Relaxed structures: Na3WO3F3

One point defect at a time was put into Na3WO3F3: Na vacancy (site 2 of 3); W-on-Na antisite (site 3 of 3). The perfect cell has 30 atoms. Its lattice was held, and the atoms relaxed.

Na3WO3F3 (R3), relaxed in r2SCAN (VASP):
{"group": "R3", "cell": {"a": 5.581, "c": 14.603}, "sites": [["F", "9b", 0.0248, 0.7469, 0.3802], ["Na", "3a", 0, 0, 0.0016], ["Na", "3a", 0, 0, 0.504], ["Na", "3a", 0, 0, 0.7882], ["O", "9b", 0.0694, 0.3592, 0.8924], ["W", "3a", 0, 0, 0.278]]}

A neutral Na vacancy (site 2 of 3) in Na3WO3F3 (R3), 30-atom cell, spin-polarized, relaxed in r2SCAN (VASP):
29
Lattice="-5.5806 0 0 2.7903 -4.8329 0 0 0 14.6033" pbc="T T T"
F -2.019 -2.888 0.78
F -4.282 -1.64 0.78
F -2.07 -0.304 0.78
Na 0 -3.222 1.805
Na -2.79 -1.611 2.59
O -1.192 -4.615 3.321
O 1.803 -3.558 3.321
O -0.611 -1.492 3.321
W 0 0 4.073
Na 0 -3.222 4.929
F -2.153 -3.494 5.561
F -4.74 -1.222 5.561
F -1.479 -0.117 5.561
Na -2.79 -1.611 6.579
Na 0 0 7.377
O -0.591 -4.71 8.057
O 1.584 -2.99 8.057
O -0.993 -1.966 8.057
W 0 -3.222 8.875
Na -2.79 -1.611 9.872
F 0.821 -4.438 10.284
F -1.463 -3.325 10.284
F 0.643 -1.903 10.284
Na 0 -3.222 12.045
O -3.55 -3.019 13.147
O -1.191 -1.565 13.147
O -3.63 -0.249 13.147
W -2.79 -1.611 13.932
Na 0 0 14.484

A neutral Na vacancy (site 2 of 3) in Na3WO3F3 (R3), 30-atom cell, spin-polarized, relaxed in PBEsol (VASP):
29
Lattice="-5.6206 0 0 2.8103 -4.8676 0 0 0 14.6793" pbc="T T T"
F -2.04 -2.901 0.774
F -4.302 -1.65 0.774
F -2.088 -0.316 0.774
Na 0 -3.245 1.799
Na -2.81 -1.623 2.624
O -1.213 -4.644 3.348
O 1.818 -3.596 3.348
O -0.605 -1.495 3.348
W 0 0 4.112
Na 0 -3.245 4.975
F -2.182 -3.525 5.586
F -4.772 -1.216 5.586
F -1.477 -0.127 5.586
Na -2.81 -1.623 6.628
Na 0 0 7.453
O -0.585 -4.736 8.093
O 1.584 -3.006 8.093
O -0.999 -1.993 8.093
W 0 -3.245 8.917
Na -2.81 -1.623 9.933
F 0.825 -4.459 10.319
F -1.464 -3.353 10.319
F 0.639 -1.924 10.319
Na 0 -3.245 12.12
O -3.576 -3.027 13.217
O -1.211 -1.583 13.217
O -3.644 -0.257 13.217
W -2.81 -1.623 14.01
Na 0 0 14.52

A neutral W-on-Na antisite (site 3 of 3) in Na3WO3F3 (R3), 30-atom cell, relaxed in r2SCAN (VASP):
30
Lattice="-5.5806 0 0 2.7903 -4.8329 0 0 0 14.6033" pbc="T T T"
Na 0 0 0.012
F -1.913 -2.824 0.622
F -4.28 -1.764 0.622
F -2.178 -0.244 0.622
Na 0 -3.222 1.923
Na -2.79 -1.611 2.663
O -1.163 -4.608 3.455
O 1.782 -3.537 3.455
O -0.619 -1.521 3.455
W 0 0 4.173
Na 0 -3.222 4.972
F -2.097 -3.163 5.709
F -4.481 -1.435 5.709
F -1.793 -0.235 5.709
W 0 0 6.904
Na -2.79 -1.611 7.072
O -1.137 -4.403 7.83
O 1.591 -3.617 7.83
O -0.454 -1.647 7.83
W 0 -3.222 8.765
F 0.761 -4.519 10.251
F -1.504 -3.232 10.251
F 0.743 -1.914 10.251
Na -2.79 -1.611 10.785
Na 0 0 11.33
Na 0 -3.222 12.138
O -3.375 -3.084 12.933
O -1.222 -1.381 12.933
O -3.774 -0.368 12.933
W -2.79 -1.611 13.779

A neutral W-on-Na antisite (site 3 of 3) in Na3WO3F3 (R3), 30-atom cell, relaxed in PBEsol (VASP):
30
Lattice="-5.6206 0 0 2.8103 -4.8676 0 0 0 14.6793" pbc="T T T"
F -1.925 -2.834 0.589
F -4.302 -1.783 0.589
F -2.203 -0.25 0.589
Na 0 -3.245 1.948
Na -2.81 -1.623 2.79
O -1.185 -4.62 3.509
O 1.783 -3.584 3.509
O -0.598 -1.532 3.509
W 0 0 4.231
Na 0 -3.245 5.061
F -2.163 -3.195 5.746
F -4.496 -1.397 5.746
F -1.772 -0.276 5.746
W 0 0 6.951
Na -2.81 -1.623 7.151
O -1.165 -4.401 7.858
O 1.583 -3.676 7.858
O -0.419 -1.659 7.858
W 0 -3.245 8.796
F 0.733 -4.557 10.259
F -1.502 -3.224 10.259
F 0.77 -1.955 10.259
Na -2.81 -1.623 10.853
Na 0 0 11.349
Na 0 -3.245 12.242
O -3.385 -3.101 12.981
O -1.242 -1.381 12.981
O -3.803 -0.385 12.981
W -2.81 -1.623 13.839
Na 0 0 14.639
